Relaxed crystal structures

NbTcSb (F-43m), relaxed in PBE:
{"group": "F-43m", "cell": {"a": 6.249}, "sites": [["Nb", "4a", 0, 0, 0], ["Sb", "4b", 0.5, 0.5, 0.5], ["Tc", "4c", 0.25, 0.25, 0.25]]}

ThRuSb (F-43m), relaxed in PBE:
{"group": "F-43m", "cell": {"a": 6.705}, "sites": [["Th", "4a", 0, 0, 0], ["Sb", "4b", 0.5, 0.5, 0.5], ["Ru", "4c", 0.25, 0.25, 0.25]]}

Th2AuSb3 (P-4m2), relaxed in PBE:
{"group": "P-4m2", "cell": {"a": 4.349, "c": 9.053}, "sites": [["Au", "1a", 0, 0, 0], ["Sb", "1b", 0.5, 0.5, 0], ["Th", "2g", 0, 0.5, 0.2723], ["Sb", "2g", 0, 0.5, 0.6343]]}
